Relaxed structures from a DFT study of CF2 adsorbed on bare NiAl(110)

They can include metastable forms and reference structures, such as a clean host or a free molecule. Learned potentials proposed many of the starting structures, and made any amorphous part.

A slab (Al32CF2Ni32), relaxed in r2SCAN+rVV10 with the first 32 atoms held:
67
Lattice="11.4299 0 0 -5.7149 8.0822 0 0 0 23" pbc="T T F"
Al 1.429 0 5
Al 4.286 0 5
Al 7.144 0 5
Al 10.001 0 5
Ni 0 2.021 5
Ni 2.857 2.021 5
Ni 5.715 2.021 5
Ni 8.572 2.021 5
Al -1.429 4.041 5
Al 1.429 4.041 5
Al 4.286 4.041 5
Al 7.144 4.041 5
Ni -2.857 6.062 5
Ni 0 6.062 5
Ni 2.857 6.062 5
Ni 5.715 6.062 5
Ni 0 0 7.021
Ni 2.857 0 7.021
Ni 5.715 0 7.021
Ni 8.572 0 7.021
Al -1.429 2.021 7.021
Al 1.429 2.021 7.021
Al 4.286 2.021 7.021
Al 7.144 2.021 7.021
Ni -2.857 4.041 7.021
Ni 0 4.041 7.021
Ni 2.857 4.041 7.021
Ni 5.715 4.041 7.021
Al -4.286 6.062 7.021
Al -1.429 6.062 7.021
Al 1.429 6.062 7.021
Al 4.286 6.062 7.021
Al 7.155 0 9.03
Al 9.989 0 9.029
Ni -0.013 2.015 9.008
Ni 2.86 1.998 9.048
Ni 5.721 2.015 9.009
Ni 8.574 2.029 9.015
Al -1.428 4.048 9.031
Al 1.429 4.034 9.031
Al 4.286 4.035 9.034
Al 7.143 4.048 9.034
Ni -2.86 6.083 9.048
Ni 0.013 6.067 9.008
Ni 2.856 6.053 9.016
Ni 5.709 6.067 9.01
Al 1.441 0.001 9.079
Al -1.441 8.081 9.078
Ni 11.371 0.002 10.929
Ni -2.859 4.045 10.936
Ni 0 4.04 10.942
Ni 2.859 4.037 10.936
Ni 5.715 4.041 10.949
Ni 0.059 8.081 10.929
Ni 8.572 0 10.95
Al 4.308 2.04 11.111
Al 7.152 2.027 11.147
Al 1.395 2.05 11.091
Al -1.395 6.031 11.092
Al 7.122 6.042 11.112
Al 4.278 6.054 11.148
Ni 2.858 -0.001 11.225
Al -1.435 2.031 11.153
Al 1.435 6.051 11.153
C -2.857 8.081 13.013
F 1.845 0.265 13.815
F -1.845 7.816 13.816

A slab (Al32CF2Ni32), relaxed in r2SCAN+rVV10 with the first 32 atoms held:
67
Lattice="11.4299 0 0 -5.7149 8.0822 0 0 0 23" pbc="T T F"
Al 1.429 0 5
Al 4.286 0 5
Al 7.144 0 5
Al 10.001 0 5
Ni 0 2.021 5
Ni 2.857 2.021 5
Ni 5.715 2.021 5
Ni 8.572 2.021 5
Al -1.429 4.041 5
Al 1.429 4.041 5
Al 4.286 4.041 5
Al 7.144 4.041 5
Ni -2.857 6.062 5
Ni 0 6.062 5
Ni 2.857 6.062 5
Ni 5.715 6.062 5
Ni 0 0 7.021
Ni 2.857 0 7.021
Ni 5.715 0 7.021
Ni 8.572 0 7.021
Al -1.429 2.021 7.021
Al 1.429 2.021 7.021
Al 4.286 2.021 7.021
Al 7.144 2.021 7.021
Ni -2.857 4.041 7.021
Ni 0 4.041 7.021
Ni 2.857 4.041 7.021
Ni 5.715 4.041 7.021
Al -4.286 6.062 7.021
Al -1.429 6.062 7.021
Al 1.429 6.062 7.021
Al 4.286 6.062 7.021
Al 1.452 0.008 9.012
Al 7.134 -0.001 9.028
Ni -0.016 2.003 9.034
Ni 2.871 2.039 8.999
Ni 5.707 2.023 9.003
Ni 8.581 2.001 9.018
Al -1.424 4.03 9.003
Al 1.426 4.036 9.034
Al 4.282 4.06 9.004
Ni -0.003 6.048 9.001
Ni 2.864 6.074 9.035
Al -1.427 8.073 9.007
Al 7.14 4.036 9.056
Ni -2.884 6.043 9.082
Ni 5.73 6.081 9.095
Al 4.28 8.076 9.069
Ni 5.677 0 10.926
Ni -2.79 4.001 10.901
Ni -0.023 3.997 10.927
Ni 2.875 4.059 10.926
Ni 5.643 4.053 10.905
Ni -2.809 8.078 10.91
Ni 0.204 0.003 11.036
Al 1.477 2.044 11.144
Al 9.988 1.97 11.139
Al 7.096 2.069 11.144
Al -1.404 6.043 11.137
Al 1.374 6.012 11.144
Al 4.263 6.097 11.14
Ni 2.611 8.077 11.12
Al 4.283 2.025 11.153
Al -4.24 6.012 11.438
C 4.287 8.06 12.009
F 7.191 5.872 13.11
F 10.027 0.006 13.379

A slab (Al32CF2Ni32), relaxed in r2SCAN+rVV10 with the first 32 atoms held:
67
Lattice="11.4299 0 0 -5.7149 8.0822 0 0 0 23" pbc="T T F"
Al 1.429 0 5
Al 4.286 0 5
Al 7.144 0 5
Al 10.001 0 5
Ni 0 2.021 5
Ni 2.857 2.021 5
Ni 5.715 2.021 5
Ni 8.572 2.021 5
Al -1.429 4.041 5
Al 1.429 4.041 5
Al 4.286 4.041 5
Al 7.144 4.041 5
Ni -2.857 6.062 5
Ni 0 6.062 5
Ni 2.857 6.062 5
Ni 5.715 6.062 5
Ni 0 0 7.021
Ni 2.857 0 7.021
Ni 5.715 0 7.021
Ni 8.572 0 7.021
Al -1.429 2.021 7.021
Al 1.429 2.021 7.021
Al 4.286 2.021 7.021
Al 7.144 2.021 7.021
Ni -2.857 4.041 7.021
Ni 0 4.041 7.021
Ni 2.857 4.041 7.021
Ni 5.715 4.041 7.021
Al -4.286 6.062 7.021
Al -1.429 6.062 7.021
Al 1.429 6.062 7.021
Al 4.286 6.062 7.021
Al 4.276 0 9.027
Al 10.025 0.008 9.012
Ni 0.014 2.039 8.998
Ni 2.85 2.023 9.004
Ni 5.723 2.001 9.018
Ni 8.556 2.004 9.034
Al -1.431 4.036 9.034
Al 7.148 4.03 9.003
Al 1.425 4.06 9.004
Ni -2.861 6.048 9
Ni 0.006 6.075 9.035
Al -4.284 8.073 9.007
Al 4.283 4.037 9.055
Ni 5.688 6.043 9.082
Ni 2.873 6.081 9.094
Al 1.423 8.076 9.069
Ni 2.82 0 10.926
Ni 5.782 4.001 10.901
Ni 8.549 3.997 10.927
Ni 0.018 4.059 10.926
Ni 2.787 4.053 10.905
Ni -5.666 8.079 10.909
Ni 8.775 0.003 11.035
Al -1.381 2.044 11.144
Al 7.131 1.97 11.139
Al 4.239 2.069 11.144
Al -4.261 6.043 11.136
Al -1.483 6.012 11.144
Al 1.406 6.097 11.141
Ni -0.245 8.077 11.119
Al 1.426 2.025 11.153
Al 4.332 6.011 11.437
C 1.43 8.059 12.01
F 4.351 5.889 13.111
F 7.17 0.002 13.38

A slab (Al32CF2Ni32), relaxed in r2SCAN+rVV10 with the first 32 atoms held:
67
Lattice="11.4299 0 0 -5.7149 8.0822 0 0 0 23" pbc="T T F"
Al 1.429 0 5
Al 4.286 0 5
Al 7.144 0 5
Al 10.001 0 5
Ni 0 2.021 5
Ni 2.857 2.021 5
Ni 5.715 2.021 5
Ni 8.572 2.021 5
Al -1.429 4.041 5
Al 1.429 4.041 5
Al 4.286 4.041 5
Al 7.144 4.041 5
Ni -2.857 6.062 5
Ni 0 6.062 5
Ni 2.857 6.062 5
Ni 5.715 6.062 5
Ni 0 0 7.021
Ni 2.857 0 7.021
Ni 5.715 0 7.021
Ni 8.572 0 7.021
Al -1.429 2.021 7.021
Al 1.429 2.021 7.021
Al 4.286 2.021 7.021
Al 7.144 2.021 7.021
Ni -2.857 4.041 7.021
Ni 0 4.041 7.021
Ni 2.857 4.041 7.021
Ni 5.715 4.041 7.021
Al -4.286 6.062 7.021
Al -1.429 6.062 7.021
Al 1.429 6.062 7.021
Al 4.286 6.062 7.021
Al 1.429 0.014 9.035
Al 4.279 0.027 9.05
Al 7.162 0.008 9.005
Ni -0.02 2.018 8.992
Ni 8.576 2.019 9.007
Al 1.406 4.045 9.013
Al 7.159 4.046 9.027
Al -1.43 4.056 9.006
Ni 2.861 6.046 9.041
Ni -2.856 6.083 9.004
Ni 0.005 6.086 9.001
Ni 5.712 6.052 9.042
Al 4.288 8.073 9.018
Ni 5.693 2.037 9.088
Ni 2.89 2.052 9.12
Al 4.292 4.055 9.077
Ni 5.806 0.026 10.88
Ni 11.404 0 10.932
Ni -2.808 4.073 10.928
Ni -0.05 4.07 10.923
Ni 2.878 8.08 10.921
Ni 2.801 0.027 10.951
Al 1.325 2.037 11.123
Al 9.994 2.029 11.142
Ni 2.629 4.068 11.07
Ni 5.958 4.084 11.111
Al -4.234 6.123 11.149
Al -1.413 6.095 11.106
Al 4.28 6.069 11.134
Al 7.22 2.025 11.153
Al 1.386 6.109 11.162
Al 4.324 2.143 11.259
C 4.284 4.143 12.013
F 3.937 1.217 12.652
F 4.268 4.136 13.386

A slab (Al32CF2Ni32), relaxed in rev-vdW-DF2 with the first 32 atoms held:
67
Lattice="11.5225 0 0 -5.7612 8.1476 0 0 0 23.1863" pbc="T T F"
Al 1.441 0 5.04
Al 4.321 0 5.04
Al 7.202 0 5.04
Al 10.082 0 5.04
Ni 0 2.037 5.04
Ni 2.88 2.037 5.04
Ni 5.761 2.037 5.04
Ni 8.641 2.037 5.04
Al -1.441 4.074 5.04
Al 1.441 4.074 5.04
Al 4.321 4.074 5.04
Al 7.202 4.074 5.04
Ni -2.88 6.111 5.04
Ni 0 6.111 5.04
Ni 2.88 6.111 5.04
Ni 5.761 6.111 5.04
Ni 0 0 7.078
Ni 2.88 0 7.078
Ni 5.761 0 7.078
Ni 8.641 0 7.078
Al -1.441 2.037 7.078
Al 1.441 2.037 7.078
Al 4.321 2.037 7.078
Al 7.202 2.037 7.078
Ni -2.88 4.074 7.078
Ni 0 4.074 7.078
Ni 2.88 4.074 7.078
Ni 5.761 4.074 7.078
Al -4.321 6.111 7.078
Al -1.441 6.111 7.078
Al 1.441 6.111 7.078
Al 4.321 6.111 7.078
Al 7.215 0 9.103
Al 10.069 0 9.103
Ni -0.013 2.031 9.075
Ni 2.883 2.011 9.123
Ni 5.767 2.03 9.078
Ni 8.643 2.047 9.084
Al -1.44 4.081 9.107
Al 1.44 4.067 9.106
Al 4.321 4.068 9.11
Al 7.201 4.08 9.11
Ni -2.883 6.135 9.123
Ni 0.013 6.116 9.076
Ni 2.879 6.101 9.085
Ni 5.756 6.117 9.079
Al 1.453 0.001 9.155
Al -1.453 8.146 9.155
Ni 8.642 0 11.044
Ni 11.458 0.002 11.018
Ni -2.883 4.079 11.028
Ni 0 4.073 11.036
Ni 2.882 4.069 11.028
Ni 5.761 4.073 11.044
Ni 0.064 8.147 11.018
Al 7.212 2.044 11.249
Al 1.403 2.067 11.19
Al 4.344 2.056 11.211
Al -1.403 6.08 11.19
Al 4.311 6.103 11.249
Al 7.178 6.092 11.212
Ni 2.882 -0.001 11.319
Al -1.448 2.048 11.256
Al 1.448 6.1 11.255
C -2.88 8.147 13.122
F 1.864 0.286 13.934
F -1.863 7.861 13.935

A slab (Al32CF2Ni32), relaxed in vdW-DF2 with the first 32 atoms held:
67
Lattice="11.7522 0 0 -5.8761 8.3101 0 0 0 23.6486" pbc="T T F"
Al 1.469 0 5.141
Al 4.407 0 5.141
Al 7.346 0 5.141
Al 10.283 0 5.141
Ni 0 2.078 5.141
Ni 2.938 2.078 5.141
Ni 5.876 2.078 5.141
Ni 8.814 2.078 5.141
Al -1.469 4.155 5.141
Al 1.469 4.155 5.141
Al 4.407 4.155 5.141
Al 7.346 4.155 5.141
Ni -2.938 6.233 5.141
Ni 0 6.233 5.141
Ni 2.938 6.233 5.141
Ni 5.876 6.233 5.141
Ni 0 0 7.219
Ni 2.938 0 7.219
Ni 5.876 0 7.219
Ni 8.814 0 7.219
Al -1.469 2.078 7.219
Al 1.469 2.078 7.219
Al 4.407 2.078 7.219
Al 7.346 2.078 7.219
Ni -2.938 4.155 7.219
Ni 0 4.155 7.219
Ni 2.938 4.155 7.219
Ni 5.876 4.155 7.219
Al -4.407 6.233 7.219
Al -1.469 6.233 7.219
Al 1.469 6.233 7.219
Al 4.407 6.233 7.219
Ni 5.883 2.067 9.238
Ni 5.869 6.243 9.238
Al 7.36 0.001 9.293
Al 10.268 0 9.293
Ni -0.003 2.07 9.252
Ni 2.933 2.051 9.302
Ni 8.821 2.087 9.255
Al 1.464 4.15 9.301
Al -1.464 4.161 9.301
Al 4.405 4.153 9.295
Al 7.347 4.158 9.295
Ni 0.003 6.241 9.252
Ni 2.931 6.224 9.255
Ni -2.933 6.259 9.302
Al 1.491 0.002 9.363
Al -1.491 8.309 9.362
Ni 5.95 0.015 11.252
Ni 8.814 0 11.283
Ni 2.934 4.148 11.263
Ni -2.934 4.163 11.263
Ni 0 4.155 11.282
Ni 5.876 4.155 11.268
Ni 5.802 8.296 11.252
Al 1.431 2.098 11.448
Al 4.451 2.114 11.404
Al -1.431 6.213 11.448
Al 7.302 6.197 11.404
Al -1.471 2.086 11.495
Al 7.365 2.092 11.484
Al 1.471 6.224 11.495
Al 4.388 6.219 11.485
Ni 2.939 0.001 11.635
C 2.939 0.001 13.47
F 3.85 0.566 14.298
F -3.848 7.745 14.299

A slab (Al32CF2Ni32), relaxed in rev-vdW-DF2 with the first 32 atoms held:
67
Lattice="11.5225 0 0 -5.7612 8.1476 0 0 0 23.1863" pbc="T T F"
Al 1.441 0 5.04
Al 4.321 0 5.04
Al 7.202 0 5.04
Al 10.082 0 5.04
Ni 0 2.037 5.04
Ni 2.88 2.037 5.04
Ni 5.761 2.037 5.04
Ni 8.641 2.037 5.04
Al -1.441 4.074 5.04
Al 1.441 4.074 5.04
Al 4.321 4.074 5.04
Al 7.202 4.074 5.04
Ni -2.88 6.111 5.04
Ni 0 6.111 5.04
Ni 2.88 6.111 5.04
Ni 5.761 6.111 5.04
Ni 0 0 7.078
Ni 2.88 0 7.078
Ni 5.761 0 7.078
Ni 8.641 0 7.078
Al -1.441 2.037 7.078
Al 1.441 2.037 7.078
Al 4.321 2.037 7.078
Al 7.202 2.037 7.078
Ni -2.88 4.074 7.078
Ni 0 4.074 7.078
Ni 2.88 4.074 7.078
Ni 5.761 4.074 7.078
Al -4.321 6.111 7.078
Al -1.441 6.111 7.078
Al 1.441 6.111 7.078
Al 4.321 6.111 7.078
Al 7.196 -0.001 9.076
Al 10.068 0 9.082
Ni 0.013 2.019 9.101
Ni 2.87 1.988 9.091
Ni 5.765 2.051 9.068
Ni 8.637 2.078 9.067
Al -1.436 4.078 9.115
Al 1.438 4.06 9.077
Al 4.326 4.075 9.098
Al 7.194 4.092 9.096
Ni -2.89 6.126 9.123
Ni 0.007 6.093 9.087
Ni 5.772 6.129 9.113
Al -1.42 8.139 9.103
Ni 2.873 6.093 9.196
Al -4.323 8.139 9.151
Ni 2.863 3.932 10.949
Ni 8.601 0.088 10.955
Ni 0.055 4.048 11.018
Ni -2.909 4.115 11.017
Ni 5.753 4.121 11.03
Ni 0.064 8.136 11.023
Al 1.421 1.964 11.234
Al 10.037 2.099 11.249
Al -4.331 6.152 11.246
Ni -2.627 8.127 11.196
Ni 5.486 8.127 11.179
Al 4.397 2.051 11.257
Al 7.191 2.078 11.253
Al -1.364 6.06 11.267
Al 1.455 6.091 11.382
Al 4.227 6.056 11.399
C -4.336 8.134 12.08
F 2.826 6.058 12.717
F -4.346 8.143 13.478

A slab (Al32CF2Ni32), relaxed in vdW-DF2 with the first 32 atoms held:
67
Lattice="11.7522 0 0 -5.8761 8.3101 0 0 0 23.6486" pbc="T T F"
Al 1.469 0 5.141
Al 4.407 0 5.141
Al 7.346 0 5.141
Al 10.283 0 5.141
Ni 0 2.078 5.141
Ni 2.938 2.078 5.141
Ni 5.876 2.078 5.141
Ni 8.814 2.078 5.141
Al -1.469 4.155 5.141
Al 1.469 4.155 5.141
Al 4.407 4.155 5.141
Al 7.346 4.155 5.141
Ni -2.938 6.233 5.141
Ni 0 6.233 5.141
Ni 2.938 6.233 5.141
Ni 5.876 6.233 5.141
Ni 0 0 7.219
Ni 2.938 0 7.219
Ni 5.876 0 7.219
Ni 8.814 0 7.219
Al -1.469 2.078 7.219
Al 1.469 2.078 7.219
Al 4.407 2.078 7.219
Al 7.346 2.078 7.219
Ni -2.938 4.155 7.219
Ni 0 4.155 7.219
Ni 2.938 4.155 7.219
Ni 5.876 4.155 7.219
Al -4.407 6.233 7.219
Al -1.469 6.233 7.219
Al 1.469 6.233 7.219
Al 4.407 6.233 7.219
Ni 5.876 2.099 9.238
Ni 8.813 2.128 9.232
Ni -0.005 6.209 9.245
Ni 2.92 2.019 9.265
Ni 0.019 2.056 9.284
Al 1.464 4.143 9.267
Al -1.465 4.16 9.313
Al 4.416 4.16 9.289
Al 7.337 4.173 9.291
Ni -2.952 6.251 9.303
Ni 5.906 6.254 9.275
Al -4.409 8.302 9.315
Al -1.445 8.302 9.298
Al 1.459 8.309 9.256
Al 4.392 8.308 9.271
Ni 2.93 6.207 9.4
Ni 8.756 0.103 11.176
Ni 2.922 3.97 11.175
Ni 0.062 4.114 11.264
Ni -2.972 4.215 11.261
Ni 5.864 4.228 11.281
Ni 0.084 8.298 11.261
Ni 5.539 8.276 11.431
Al 1.442 1.972 11.479
Al 4.512 2.095 11.503
Al 7.336 2.132 11.49
Al 10.22 2.145 11.485
Al -1.368 6.174 11.51
Al -4.416 6.303 11.485
Ni -2.621 8.287 11.453
Al 1.466 6.205 11.639
Al 4.288 6.164 11.682
C -4.42 8.293 12.282
F 2.844 6.165 12.98
F -4.435 8.297 13.729
